Relaxed structures from a DFT study of an As dangling bond (backed by one Al, one Ga and one In) near the interface of Al2O3 on As-terminated In0.5Ga0.5As(001)

They can include metastable forms and reference structures, such as a clean host or a free molecule. Learned potentials proposed many of the starting structures, and made any amorphous part.

A periodic cell (Al58As56Ga24H3In24O81, net moment 1 μB), relaxed in r2SCAN:
246
Lattice="11.849 0 0 0 11.7451 0 -0.5169 -0.4714 31.2563" pbc="T T T"
As 3.664 4.07 0.012
As 1.713 1.487 0.342
As 7.932 2.033 0.269
As 8.138 7.726 0.253
As 10.642 4.833 0.387
As 0.697 6.473 0.468
As 3.525 9.452 0.641
As 9.608 9.687 0.634
In 5.826 8.677 1.539
In 5.646 3.069 1.592
Ga 8.473 -0.016 1.719
In 11.714 2.832 1.698
Ga 2.863 11.56 1.697
Ga 2.694 5.554 1.755
Ga 9.023 5.947 1.867
In 11.729 8.588 1.86
As 10.082 1.306 3.111
As 4.257 1.358 3.113
As 7.401 4.411 3.073
As 4.198 7.109 3.07
As 7.266 10.143 3.215
As 1.427 10.179 3.23
As 1.449 4.142 3.337
As 10.177 7.29 3.511
Ga 8.71 2.83 4.547
Ga 2.844 8.622 4.576
Ga 2.879 2.723 4.696
In 5.745 5.721 4.66
In 5.737 11.649 4.704
In 11.637 11.6 4.686
In 11.756 5.667 4.808
Ga 8.684 8.747 4.765
As 1.451 1.292 6.139
As 7.388 1.373 6.104
As 10.043 4.225 6.144
As 4.144 10.119 6.112
As 4.204 4.22 6.162
As 1.504 7.221 6.152
As 7.307 7.223 6.152
As 10.07 10.174 6.21
Ga 8.717 -0.085 7.62
In 5.793 2.777 7.646
In 11.694 2.777 7.597
Ga 2.829 5.717 7.593
Ga 8.691 5.744 7.594
In 5.737 8.695 7.64
In 11.702 8.659 7.623
Ga 2.789 11.563 7.613
As 4.17 1.292 9.086
As 10.096 1.334 9.086
As 1.434 4.276 9.053
As 7.353 4.292 9.103
As 4.158 7.176 9.078
As 10.066 7.196 9.075
As 1.437 10.125 9.11
As 7.356 10.181 9.08
Ga 2.799 2.8 10.514
Ga 8.743 2.819 10.527
In 11.645 5.698 10.543
Ga 2.791 8.614 10.55
Ga 8.713 8.703 10.547
In -0.166 -0.137 10.563
In 5.776 -0.137 10.605
In 5.724 5.731 10.586
As 1.41 1.387 11.992
As 7.384 1.405 12.022
As 1.381 7.164 12.006
As 7.327 7.227 12.008
As 4.199 10.048 11.996
As 10.094 10.157 12.042
As 4.138 4.232 12.054
As 10.095 4.208 12.053
Ga 2.809 -0.158 13.304
Ga 8.674 5.711 13.407
Ga 8.777 -0.024 13.48
Ga 2.687 5.663 13.483
In -0.174 8.648 13.512
In -0.15 2.787 13.606
In 5.806 2.836 13.559
In 5.769 8.636 13.601
As 4.149 1.243 14.795
As 1.44 10.25 14.818
As 4.021 7.108 14.933
As 9.983 7.137 14.879
As 7.43 10.269 14.892
As 10.139 1.336 15.147
As 1.401 4.245 15.147
As 7.329 4.419 15.056
Ga 8.797 8.779 16.321
Ga 2.861 8.854 16.271
In 5.639 -0.208 16.369
Ga 2.789 2.515 16.417
Ga 8.706 2.927 16.466
In 11.535 5.779 16.493
In -0.079 -0.237 16.621
In 5.529 5.716 16.584
As 0.768 7.97 17.504
As 6.594 7.972 17.514
H 8.429 0.325 17.739
As 2.126 0.58 17.8
As 7.323 1.364 17.764
As 4.56 3.511 17.768
As 10.655 9.459 17.936
As 4.676 9.6 17.865
As 9.981 4.508 18.246
H 1.1 7.685 18.956
Al 2.995 3.962 19.439
O 9.595 -0.248 19.746
O 1.392 4.669 19.745
O 6.871 5.899 19.825
Al -0.177 3.743 19.861
Al 6.912 7.847 19.91
O -0.009 1.955 19.974
Al 8.627 5.713 19.977
Al 1.569 1.053 20.097
Al 7.457 1.748 20.192
O 6.931 9.618 20.195
O 4.507 0.363 20.314
O 8.766 7.489 20.405
Al 10.393 1.045 20.503
O 9.128 2.332 20.521
Al 8.32 10.672 20.528
O 3.806 5.175 20.557
Al 5.611 10.826 20.617
O 2.733 2.511 20.664
O 6.095 2.807 20.701
Al 4.495 1.978 20.752
O 7.112 0.172 20.95
Al 5.465 5.751 20.873
Al 2.111 5.856 21.034
O 5.442 7.518 21.082
O 1.147 -0.123 21.304
O 2.617 7.531 21.416
O 11.131 3.871 21.585
O 8.729 4.963 21.608
O 0.366 6.405 21.588
Al 9.838 8.252 21.666
O -0.318 8.901 21.872
O 9.12 9.878 21.892
Al 9.323 3.324 22.013
Al 4.135 8.316 22.012
O 4.715 10.037 22.008
O 10.497 0.732 22.281
O 6.228 5.137 22.403
Al 1.065 7.847 22.416
Al 0.646 10.405 22.396
O 4.412 2.661 22.493
Al 6.174 3.338 22.457
O 1.965 4.771 22.487
O 7.784 2.549 22.642
Al 0.163 5.005 22.618
Al 2.704 3.207 22.71
Al 7.913 5.908 22.925
O 9.287 7.166 22.991
O 1.905 9.384 23.077
Al 9.729 10.856 23.238
Al 11.404 1.845 23.335
O 1.234 2.426 23.29
Al 4.776 10.972 23.573
O 10.083 2.99 23.669
O 4.101 7.711 23.717
O 5.879 0.739 23.755
O 11.409 10.75 23.85
O 8.462 0.039 24.023
Al 7.45 1.493 24.029
O 3.521 0.508 24.095
O 1.244 7.239 24.099
O 7.089 7.085 24.207
O 6.116 3.143 24.308
O 11.413 5.168 24.299
Al 4.621 1.941 24.424
O 8.299 4.858 24.39
O 6.116 9.996 24.361
O 9.046 9.456 24.53
O 3.222 3.322 24.596
Al 8.8 7.732 24.618
Al 2.575 8.527 24.581
Al 5.4 7.182 24.777
Al 9.944 4.285 24.889
O 3.741 9.96 24.851
O -0.036 1.43 25.025
Al 7.692 10.457 24.954
Al 6.681 4.602 25.126
Al 1.522 2.432 25.175
O 5.136 5.477 25.264
Al 0.843 5.982 25.336
Al -0.135 -0.256 25.424
Al 3.005 -0.292 25.659
O 7.862 1.655 25.838
Al 3.623 4.622 25.811
O 2.526 5.93 25.948
O 9.54 6.983 25.966
Al 5.298 9.841 25.984
O 1.336 10.785 26.029
O 2.458 1.335 26.222
O 0.987 3.793 26.161
O 4.925 1.989 26.254
O 5.313 8.081 26.312
O 2.215 8.445 26.341
O 9.848 3.447 26.44
O 10.311 0.049 26.5
Al 9.495 1.664 26.615
O 7.086 10.258 26.59
Al 6.528 2.32 26.81
O 6.803 4.081 26.779
O 4.412 11.133 26.847
O 0.296 6.684 26.884
Al 10.604 7.537 27.214
O 11.14 9.247 27.27
Al 1.128 9.542 27.372
Al 3.476 2.054 27.501
O 3.497 3.868 27.457
Al 2.148 6.965 27.491
Al 1.098 3.703 27.923
Al 5.2 7.608 28.049
Al 10.576 10.807 28
Al 9.676 3.714 28.296
O 3.833 6.52 28.297
Al 7.649 10.036 28.262
O 9.328 1.948 28.376
Al 6.742 4.838 28.377
O 6.592 6.579 28.415
O 8.365 8.49 28.397
O 1.777 2.127 28.486
O 6.833 2.06 28.494
O 0.37 11.126 28.515
O 11.342 4.117 28.643
Al 4.722 11.233 28.612
O 1.659 5.329 28.667
O 1.755 8.427 28.686
O 9.006 11.133 28.725
O 8.457 4.917 28.766
O 10.33 6.771 28.814
O 4.692 9.164 28.755
O 4.398 1.339 28.876
Al 3.613 4.869 29.041
O 6.505 11.197 28.999
Al 8.428 6.869 29.071
O 2.927 11.021 29.093
Al 7.947 0.825 29.23
Al 1.554 0.486 29.27
O 5.4 4.141 29.275
Al -0.096 5.745 29.32
Al 3.057 9.276 29.569
Al 5.559 2.378 29.759
H 9.499 9.417 30.453

A periodic cell (Al58As56Ga24H3In24O81, net moment 1 μB), relaxed in r2SCAN:
246
Lattice="11.849 0 0 0 11.7451 0 -0.5169 -0.4714 31.2563" pbc="T T T"
As 0.898 0.682 0.242
As 7.947 2.054 0.258
As 8.175 7.716 0.264
As 10.673 4.844 0.395
As 0.696 6.511 0.459
As 9.617 9.709 0.629
As 4.036 9.972 0.64
In -0.007 2.77 1.546
In 5.624 3.167 1.526
Ga 8.526 0.034 1.729
Ga 2.692 5.576 1.701
In 5.99 8.608 1.678
Ga 2.653 11.707 1.739
Ga 9.056 5.939 1.883
In 11.706 8.61 1.855
As 4.2 1.445 3.046
As 4.144 7.176 3.036
As 10.111 1.401 3.087
As 7.404 4.423 3.055
As 1.455 10.127 3.245
As 1.451 4.148 3.275
As 7.331 10.206 3.262
As 10.18 7.313 3.523
Ga 8.709 2.845 4.546
In 5.679 -0.046 4.637
In 5.758 5.774 4.608
Ga 2.851 8.646 4.636
In 11.639 11.642 4.624
Ga 2.877 2.783 4.68
In 11.76 5.657 4.764
Ga 8.716 8.785 4.799
As 1.457 1.317 6.104
As 7.354 1.389 6.07
As 10.042 4.246 6.132
As 4.212 4.282 6.13
As 1.496 7.208 6.144
As 7.309 7.255 6.14
As 4.156 10.161 6.115
As 10.111 10.219 6.205
Ga 8.711 -0.056 7.591
In 5.792 2.819 7.618
In 11.697 2.791 7.574
Ga 2.834 5.738 7.594
Ga 8.694 5.766 7.58
In 5.748 8.725 7.636
In 11.716 8.678 7.614
Ga 2.786 11.603 7.602
As 1.436 4.289 9.04
As 4.171 1.332 9.065
As 10.09 1.358 9.065
As 7.354 4.316 9.089
As 4.162 7.205 9.067
As 10.068 7.221 9.059
As 1.445 10.151 9.098
As 7.367 10.208 9.068
In -0.172 -0.117 10.544
Ga 2.799 2.822 10.507
Ga 8.744 2.841 10.514
In 11.647 5.718 10.524
Ga 2.796 8.641 10.541
Ga 8.72 8.726 10.538
In 5.779 -0.105 10.582
In 5.725 5.755 10.575
As 1.407 1.404 11.978
As 7.386 1.426 12.01
As 10.097 4.229 12.038
As 4.14 4.253 12.044
As 1.382 7.184 11.989
As 7.332 7.247 11.996
As 4.207 10.076 11.979
As 10.097 10.177 12.034
Ga 2.81 -0.139 13.292
Ga 8.676 5.728 13.398
Ga 8.776 -0.007 13.471
Ga 2.686 5.684 13.47
In -0.172 8.663 13.502
In -0.152 2.805 13.594
In 5.807 2.854 13.551
In 5.773 8.66 13.586
As 4.149 1.259 14.785
As 1.444 10.264 14.803
As 4.023 7.131 14.915
As 9.985 7.151 14.872
As 7.431 10.286 14.886
As 7.331 4.435 15.048
As 10.138 1.353 15.136
As 1.4 4.263 15.133
Ga 8.796 8.792 16.315
Ga 2.864 8.87 16.261
In 5.635 -0.193 16.364
Ga 2.791 2.536 16.406
Ga 8.704 2.94 16.462
In 11.534 5.79 16.488
In -0.078 -0.224 16.605
In 5.523 5.734 16.569
As 0.771 7.984 17.493
As 6.596 7.98 17.512
H 8.425 0.339 17.736
As 2.124 0.595 17.785
As 7.318 1.377 17.761
As 4.557 3.536 17.753
As 10.658 9.474 17.924
As 4.679 9.609 17.859
As 9.985 4.511 18.244
H 1.105 7.703 18.945
Al 2.997 3.951 19.441
O 9.589 -0.252 19.744
O 1.393 4.661 19.755
O 6.867 5.893 19.826
Al -0.177 3.739 19.863
Al 6.907 7.838 19.912
O -0.016 1.95 19.968
Al 8.624 5.705 19.976
Al 1.564 1.048 20.087
Al 7.446 1.742 20.194
O 6.926 9.607 20.201
O 4.496 0.343 20.327
O 8.766 7.481 20.402
Al 10.386 1.042 20.501
O 9.118 2.328 20.521
Al 8.316 10.663 20.525
O 2.734 2.495 20.643
O 3.805 5.16 20.566
Al 5.607 10.812 20.628
O 6.073 2.787 20.712
Al 4.477 1.953 20.78
O 7.108 0.163 20.948
Al 5.461 5.741 20.877
Al 2.113 5.841 21.046
O 5.439 7.508 21.09
O 1.142 -0.13 21.293
O 2.618 7.516 21.424
O 11.128 3.861 21.587
O 8.724 4.952 21.606
O 0.368 6.392 21.604
Al 9.837 8.239 21.666
O -0.316 8.889 21.865
O 9.119 9.866 21.886
Al 9.319 3.315 22.016
Al 4.132 8.304 22.027
O 4.717 10.024 22.022
O 10.49 0.731 22.279
O 6.222 5.122 22.406
Al 1.068 7.842 22.419
Al 0.648 10.396 22.387
O 4.393 2.648 22.509
Al 6.162 3.323 22.466
O 1.965 4.761 22.504
O 7.777 2.542 22.645
Al 0.162 4.988 22.626
Al 2.7 3.204 22.763
Al 7.905 5.892 22.925
O 9.274 7.155 22.99
O 1.912 9.382 23.072
Al 9.725 10.845 23.228
Al 11.398 1.832 23.344
O 1.228 2.413 23.314
Al 4.777 10.96 23.587
O 10.083 2.986 23.672
O 4.092 7.699 23.731
O 5.874 0.732 23.756
O 11.402 10.735 23.833
O 8.458 0.021 24.015
Al 7.452 1.476 24.024
O 3.52 0.495 24.12
O 1.235 7.259 24.112
O 7.075 7.059 24.216
O 6.104 3.133 24.315
O 11.422 5.155 24.311
Al 4.619 1.926 24.445
O 8.295 4.842 24.387
O 6.119 9.992 24.374
O 9.042 9.437 24.532
O 3.214 3.298 24.625
Al 8.787 7.715 24.62
Al 2.567 8.535 24.599
Al 5.386 7.162 24.792
Al 9.941 4.28 24.896
O 3.75 9.946 24.865
O -0.052 1.401 25.032
Al 7.698 10.446 24.965
Al 6.674 4.595 25.125
Al 1.507 2.395 25.212
O 5.121 5.458 25.288
Al 0.831 6.007 25.335
Al -0.14 -0.292 25.416
Al 3.002 -0.314 25.676
O 7.869 1.64 25.826
Al 3.606 4.595 25.844
O 2.501 5.899 25.956
O 9.529 6.955 25.962
Al 5.304 9.83 25.997
O 1.34 10.726 25.965
O 0.98 3.729 26.215
O 2.444 1.298 26.265
O 4.917 1.971 26.272
O 5.321 8.07 26.322
O 9.848 3.434 26.44
O 2.229 8.419 26.374
O 10.298 0.015 26.487
Al 9.506 1.644 26.604
O 7.09 10.253 26.6
Al 6.533 2.298 26.799
O 6.817 4.059 26.77
O 0.283 6.683 26.883
O 4.401 11.099 26.881
Al 10.587 7.52 27.213
O 11.131 9.22 27.264
Al 1.121 9.53 27.372
Al 3.462 2.021 27.546
O 3.472 3.841 27.493
Al 2.135 6.926 27.514
Al 1.117 3.673 27.971
Al 10.59 10.788 27.991
Al 5.203 7.581 28.051
Al 9.69 3.69 28.293
O 3.839 6.494 28.295
Al 7.657 10.018 28.27
O 9.353 1.921 28.37
Al 6.761 4.816 28.363
O 6.599 6.556 28.417
O 8.366 8.467 28.391
O 0.423 11.093 28.402
O 6.859 2.011 28.471
O 1.786 2.088 28.567
Al 4.728 11.219 28.645
O 11.348 4.089 28.669
O 1.638 5.34 28.669
O 1.746 8.409 28.723
O 9.021 11.109 28.726
O 8.47 4.894 28.763
O 10.321 6.752 28.812
O 4.682 9.119 28.782
O 4.42 1.315 28.898
O 6.511 11.158 29.025
Al 3.655 4.858 29.074
Al 8.43 6.846 29.064
Al 7.983 0.808 29.232
O 5.434 4.099 29.248
O 2.935 11.008 29.158
Al 1.512 0.447 29.348
Al -0.107 5.728 29.322
Al 3.051 9.253 29.564
Al 5.605 2.349 29.743
H 9.519 9.413 30.451
As 3.149 3.688 31.233

A periodic cell (Al58As56Ga24H3In24O81, charge +1), relaxed in r2SCAN:
246
Lattice="11.849 0 0 0 11.7451 0 -0.5169 -0.4714 31.2563" pbc="T T T"
As 3.644 3.792 0.109
As 2.017 1.818 0.315
As 7.908 2.014 0.266
As 8.151 7.72 0.251
As 10.67 4.842 0.375
As 0.741 6.468 0.446
As 9.631 9.674 0.613
As 3.564 9.542 0.662
In 5.861 8.686 1.526
In 5.735 2.943 1.718
In 11.752 2.881 1.726
Ga 2.998 11.678 1.713
Ga 8.496 11.711 1.706
Ga 2.672 5.491 1.803
In 11.77 8.598 1.841
Ga 9.053 5.958 1.858
As 4.219 7.085 3.015
As 10.122 1.296 3.078
As 7.437 4.435 3.084
As 4.318 1.339 3.248
As 7.299 10.135 3.215
As 1.461 10.248 3.163
As 1.449 4.139 3.41
As 10.215 7.303 3.496
Ga 8.755 2.834 4.538
Ga 2.858 8.642 4.522
In 5.763 5.738 4.663
In 11.667 11.602 4.685
Ga 2.9 2.733 4.769
Ga 8.72 8.747 4.765
In 5.809 11.592 4.784
In 11.756 5.7 4.851
As 7.439 1.384 6.111
As 7.333 7.231 6.148
As 1.539 7.254 6.137
As 4.154 10.085 6.117
As 1.464 1.285 6.161
As 4.238 4.242 6.181
As 10.061 4.22 6.153
As 10.099 10.18 6.205
Ga 8.755 -0.08 7.632
In 11.713 2.779 7.621
Ga 2.853 5.74 7.6
Ga 8.704 5.743 7.601
In -0.121 8.67 7.631
Ga 2.811 11.552 7.625
In 5.827 2.78 7.658
In 5.76 8.683 7.659
As 4.194 1.29 9.08
As 10.12 1.335 9.103
As 1.455 4.293 9.05
As 7.375 4.296 9.114
As 4.179 7.177 9.094
As 10.087 7.198 9.068
As 1.459 10.126 9.123
As 7.378 10.188 9.076
Ga 2.82 2.804 10.51
Ga 8.762 2.821 10.54
In 11.661 5.704 10.55
Ga 8.733 8.706 10.548
In -0.144 -0.137 10.581
In 5.797 -0.136 10.611
In 5.741 5.728 10.604
Ga 2.81 8.616 10.565
As 1.432 1.395 11.992
As 7.399 1.407 12.027
As 1.395 7.167 12.013
As 7.346 7.232 12.008
As 4.219 10.051 12.001
As 10.109 10.155 12.045
As 4.151 4.228 12.058
As 10.112 4.212 12.057
Ga 2.825 -0.155 13.308
Ga 8.689 5.716 13.412
Ga 8.79 -0.025 13.485
Ga 2.698 5.662 13.489
In -0.162 8.649 13.522
In -0.134 2.789 13.611
In 5.817 2.834 13.569
In 5.786 8.635 13.609
As 4.157 1.244 14.801
As 1.453 10.255 14.819
As 4.034 7.107 14.936
As 9.995 7.138 14.886
As 7.444 10.269 14.895
As 10.151 1.338 15.145
As 7.338 4.422 15.055
As 1.411 4.247 15.153
Ga 8.809 8.781 16.328
Ga 2.868 8.853 16.273
In 5.648 -0.209 16.368
Ga 2.793 2.514 16.421
Ga 8.717 2.932 16.463
In 11.543 5.779 16.502
In -0.073 -0.238 16.623
In 5.538 5.713 16.591
As 0.779 7.971 17.506
As 6.602 7.971 17.512
H 8.435 0.328 17.732
As 2.13 0.581 17.804
As 7.33 1.366 17.752
As 4.56 3.506 17.779
As 10.665 9.46 17.943
As 4.686 9.601 17.865
As 9.977 4.507 18.245
H 1.118 7.691 18.958
Al 2.982 3.964 19.435
O 9.579 -0.261 19.743
O 1.377 4.664 19.746
O 6.861 5.892 19.824
Al -0.189 3.731 19.86
Al 6.901 7.84 19.91
O -0.02 1.942 19.975
Al 8.617 5.709 19.978
Al 1.559 1.042 20.1
Al 7.447 1.741 20.177
O 6.916 9.608 20.199
O 4.487 0.364 20.305
O 8.753 7.484 20.41
Al 10.379 1.032 20.496
O 9.116 2.322 20.518
Al 8.301 10.666 20.53
O 3.79 5.17 20.562
Al 5.587 10.818 20.592
Al 4.493 1.982 20.731
O 2.719 2.513 20.678
O 6.093 2.809 20.693
O 7.09 0.168 20.933
Al 5.453 5.743 20.871
Al 2.091 5.852 21.035
O 5.426 7.51 21.076
O 1.138 -0.131 21.309
O 2.593 7.526 21.421
O 11.118 3.857 21.586
O 8.72 4.957 21.611
O 0.343 6.399 21.591
Al 9.822 8.25 21.668
O -0.337 8.899 21.88
O 9.101 9.876 21.898
Al 9.308 3.316 22.006
Al 4.117 8.308 21.998
O 4.691 10.029 21.99
O 10.482 0.715 22.277
Al 6.167 3.335 22.45
O 6.22 5.135 22.404
Al 1.039 7.837 22.425
Al 0.629 10.399 22.399
O 4.41 2.652 22.483
O 1.945 4.761 22.485
O 7.772 2.545 22.646
Al 0.144 4.998 22.617
Al 2.687 3.188 22.657
Al 7.905 5.907 22.926
O 9.285 7.159 22.995
O 1.878 9.372 23.087
Al 9.719 10.857 23.237
Al 11.389 1.837 23.321
O 1.221 2.412 23.268
Al 4.76 10.961 23.551
O 5.868 0.723 23.744
O 10.065 2.977 23.664
O 4.087 7.707 23.708
O 11.399 10.752 23.862
O 8.452 0.04 24.033
Al 7.432 1.488 24.028
O 3.504 0.494 24.072
O 1.222 7.221 24.114
O 7.09 7.092 24.208
O 6.103 3.135 24.308
O 11.388 5.161 24.301
O 6.094 9.977 24.346
Al 4.607 1.928 24.392
O 8.282 4.857 24.402
O 9.037 9.456 24.533
O 3.207 3.316 24.568
Al 8.804 7.732 24.619
Al 2.561 8.512 24.569
Al 5.399 7.192 24.758
O 3.717 9.951 24.841
Al 9.924 4.269 24.879
Al 7.67 10.446 24.938
O -0.051 1.44 25.018
Al 1.512 2.44 25.137
Al 6.663 4.596 25.127
O 5.126 5.485 25.23
Al -0.149 -0.244 25.43
Al 0.823 5.951 25.35
Al 2.984 -0.297 25.637
Al 3.617 4.631 25.747
O 7.835 1.652 25.85
O 2.518 5.933 25.952
O 9.556 7.004 25.973
Al 5.276 9.835 25.966
O 0.974 3.812 26.129
O 1.311 10.804 26.076
O 2.439 1.337 26.184
O 4.918 1.944 26.227
O 5.29 8.075 26.307
O 2.192 8.454 26.334
O 9.823 3.441 26.437
O 10.312 0.059 26.523
Al 9.469 1.658 26.613
O 7.06 10.255 26.575
Al 6.499 2.318 26.812
O 6.741 4.085 26.792
O 4.383 11.121 26.834
O 0.301 6.659 26.936
Al 10.602 7.547 27.235
O 11.146 9.259 27.328
Al 3.478 2.046 27.438
O 3.542 3.856 27.381
Al 1.128 9.541 27.381
Al 2.151 6.99 27.464
Al 1.036 3.679 27.886
Al 5.184 7.605 28.042
Al 10.566 10.834 28.035
Al 7.627 10.042 28.245
Al 9.627 3.716 28.283
O 3.802 6.521 28.298
O 9.272 1.952 28.373
O 1.772 2.144 28.436
Al 6.681 4.811 28.408
O 6.552 6.558 28.433
O 8.315 8.485 28.399
O 6.774 2.116 28.52
O 11.303 4.119 28.613
O 0.324 11.189 28.619
Al 4.699 11.229 28.587
O 1.682 5.23 28.688
O 1.758 8.424 28.692
O 8.975 11.14 28.727
O 4.354 1.332 28.849
O 8.406 4.903 28.78
O 10.298 6.761 28.819
O 4.682 9.161 28.754
Al 3.553 4.836 28.92
O 6.481 11.223 28.966
Al 8.39 6.859 29.061
O 2.903 11.012 29.071
Al 7.896 0.838 29.212
Al 1.583 0.525 29.251
O 5.293 4.168 29.337
Al -0.113 5.736 29.295
Al 3.055 9.279 29.574
Al 5.476 2.37 29.782
H 9.496 9.408 30.426

A periodic cell (Al58As56Ga24H3In24O81, charge -1), relaxed in r2SCAN:
246
Lattice="11.849 0 0 0 11.7451 0 -0.5169 -0.4714 31.2563" pbc="T T T"
As 0.897 0.673 0.23
As 7.959 2.054 0.276
As 8.147 7.735 0.263
As 10.683 4.834 0.409
As 0.71 6.501 0.503
As 3.509 9.393 0.645
As 9.622 9.701 0.645
In 0.007 2.744 1.548
In 5.608 3.124 1.546
In 5.824 8.696 1.544
Ga 2.685 11.509 1.609
Ga 8.524 0.018 1.743
Ga 2.737 5.608 1.752
Ga 9.033 5.931 1.867
In 11.725 8.61 1.877
As 4.159 1.353 2.982
As 10.117 1.377 3.101
As 7.396 4.394 3.066
As 4.215 7.136 3.112
As 7.272 10.165 3.204
As 1.462 4.128 3.271
As 1.432 10.132 3.292
As 10.165 7.29 3.513
Ga 8.703 2.817 4.54
In 5.666 -0.07 4.605
Ga 2.867 2.714 4.642
Ga 2.843 8.604 4.62
In 11.752 5.63 4.748
In 5.751 5.706 4.654
In 11.615 11.61 4.655
Ga 8.67 8.75 4.758
As 1.446 1.29 6.115
As 7.34 1.355 6.064
As 4.192 4.201 6.141
As 10.036 4.224 6.133
As 1.483 7.176 6.146
As 4.147 10.136 6.107
As 7.303 7.218 6.15
As 10.062 10.177 6.197
Ga 8.687 -0.089 7.585
In 5.781 2.768 7.624
In 11.69 2.771 7.57
Ga 2.821 5.692 7.578
Ga 8.693 5.744 7.58
In 11.692 8.647 7.592
In 5.734 8.699 7.621
Ga 2.782 11.57 7.595
As 1.427 4.259 9.049
As 4.16 1.293 9.081
As 10.078 1.33 9.057
As 7.346 4.285 9.085
As 4.149 7.172 9.056
As 10.062 7.197 9.069
As 1.428 10.118 9.087
As 7.349 10.177 9.074
In 11.669 -0.141 10.53
Ga 2.792 2.793 10.508
Ga 8.736 2.815 10.505
In 11.641 5.693 10.524
Ga 2.783 8.61 10.526
Ga 8.708 8.701 10.536
In 5.768 -0.138 10.588
In 5.717 5.729 10.562
As 1.396 1.377 11.979
As 7.379 1.402 12.009
As 4.134 4.232 12.043
As 10.088 4.203 12.036
As 1.376 7.159 11.991
As 7.319 7.222 11.996
As 4.19 10.046 11.979
As 10.088 10.158 12.031
Ga 2.801 -0.162 13.291
Ga 8.67 5.705 13.392
Ga 8.77 -0.025 13.467
In 5.804 2.836 13.545
Ga 2.681 5.662 13.469
In -0.179 8.644 13.491
In -0.159 2.784 13.591
In 5.762 8.639 13.58
As 4.146 1.242 14.782
As 1.431 10.244 14.802
As 4.013 7.115 14.916
As 9.977 7.134 14.865
As 7.423 10.27 14.883
As 7.327 4.418 15.047
As 10.129 1.338 15.139
As 1.394 4.242 15.134
Ga 8.789 8.775 16.306
Ga 2.858 8.859 16.257
In 5.633 -0.206 16.363
Ga 2.791 2.517 16.406
Ga 8.699 2.927 16.464
In 11.53 5.779 16.479
In -0.087 -0.239 16.601
In 5.522 5.725 16.56
As 0.761 7.972 17.493
As 6.589 7.972 17.51
As 4.559 3.535 17.743
H 8.421 0.332 17.751
As 2.116 0.574 17.777
As 7.314 1.37 17.775
As 10.646 9.46 17.919
As 4.669 9.599 17.855
As 9.985 4.519 18.252
H 1.086 7.683 18.946
Al 3.009 3.965 19.433
O 9.617 -0.227 19.748
O 1.407 4.682 19.752
O 6.88 5.909 19.829
Al -0.166 3.767 19.868
Al 6.92 7.858 19.908
O -0.005 1.98 19.963
Al 8.636 5.723 19.983
Al 1.57 1.071 20.071
Al 7.457 1.761 20.206
O 6.946 9.633 20.188
O 4.532 0.362 20.33
O 8.776 7.501 20.404
Al 10.404 1.072 20.509
O 9.127 2.351 20.531
Al 8.342 10.684 20.519
O 2.749 2.497 20.586
O 3.82 5.18 20.555
Al 5.641 10.838 20.647
O 6.083 2.802 20.721
Al 4.48 1.973 20.782
Al 5.473 5.763 20.876
O 7.139 0.18 20.965
Al 2.131 5.86 21.038
O 5.454 7.532 21.085
O 1.14 -0.099 21.285
O 2.638 7.538 21.407
O 11.144 3.886 21.594
O 8.737 4.976 21.616
O 0.385 6.412 21.593
Al 9.848 8.261 21.668
O -0.303 8.912 21.849
O 9.133 9.889 21.886
Al 9.331 3.34 22.029
Al 4.147 8.33 22.021
O 4.744 10.047 22.028
O 10.503 0.767 22.288
O 6.23 5.144 22.405
Al 1.086 7.873 22.391
Al 0.654 10.424 22.38
O 4.387 2.685 22.504
Al 6.166 3.345 22.472
O 1.985 4.795 22.507
Al 0.179 5.016 22.631
O 7.789 2.571 22.656
Al 2.72 3.257 22.834
Al 7.913 5.915 22.935
O 9.284 7.18 22.994
O 1.935 9.415 23.041
Al 9.73 10.868 23.234
O 1.24 2.456 23.334
Al 11.412 1.867 23.354
Al 4.793 10.99 23.594
O 10.098 3.022 23.686
O 4.106 7.723 23.722
O 5.885 0.766 23.75
O 11.407 10.746 23.827
O 8.47 0.051 24.024
Al 7.462 1.507 24.037
O 3.535 0.526 24.126
O 1.245 7.303 24.082
O 7.082 7.089 24.213
O 6.107 3.161 24.317
O 11.439 5.19 24.316
O 8.3 4.868 24.399
O 6.137 10.032 24.383
Al 4.634 1.949 24.469
O 9.052 9.463 24.529
Al 8.796 7.74 24.625
Al 2.582 8.573 24.579
O 3.233 3.325 24.65
Al 5.393 7.185 24.795
Al 9.955 4.316 24.917
O 3.767 9.974 24.855
O -0.036 1.405 25.027
Al 7.715 10.475 24.979
Al 6.68 4.614 25.142
Al 1.507 2.401 25.244
O 5.127 5.483 25.295
Al 0.83 6.088 25.321
Al -0.138 -0.283 25.418
Al 3.018 -0.292 25.682
O 7.871 1.666 25.839
Al 3.611 4.626 25.871
O 2.485 5.911 25.947
O 1.355 10.742 25.939
O 9.542 6.976 25.961
Al 5.321 9.852 26.005
O 0.975 3.713 26.249
O 2.463 1.312 26.28
O 4.933 1.996 26.286
O 5.33 8.093 26.32
O 2.241 8.435 26.338
O 10.302 0.042 26.488
O 9.853 3.46 26.455
Al 9.51 1.671 26.622
O 7.11 10.262 26.609
Al 6.542 2.321 26.831
O 6.821 4.083 26.784
O 0.281 6.734 26.867
O 4.419 11.124 26.878
Al 10.581 7.552 27.234
O 11.135 9.254 27.252
Al 1.134 9.549 27.351
O 3.483 3.866 27.51
Al 2.131 6.957 27.514
Al 3.468 2.043 27.572
Al 1.121 3.692 27.996
Al 10.61 10.818 27.999
Al 5.203 7.612 28.058
Al 9.698 3.71 28.322
O 3.843 6.512 28.276
Al 7.684 10.027 28.279
O 9.364 1.941 28.384
Al 6.768 4.852 28.376
O 6.604 6.591 28.42
O 8.411 8.478 28.377
O 0.451 11.122 28.372
O 6.876 2.037 28.497
O 1.805 2.107 28.584
O 11.356 4.105 28.695
O 1.635 5.373 28.674
O 1.76 8.444 28.675
O 9.039 11.127 28.732
Al 4.74 11.227 28.652
O 8.477 4.922 28.771
O 10.345 6.768 28.83
O 4.695 9.16 28.773
O 4.445 1.336 28.904
O 6.532 11.172 29.025
Al 3.662 4.89 29.093
Al 8.448 6.872 29.101
O 2.958 11.036 29.168
Al 7.987 0.816 29.255
O 5.445 4.128 29.259
Al 1.529 0.457 29.359
Al -0.099 5.739 29.372
Al 3.054 9.277 29.587
Al 5.612 2.377 29.77
H 9.54 9.42 30.473
As 3.155 3.711 31.248
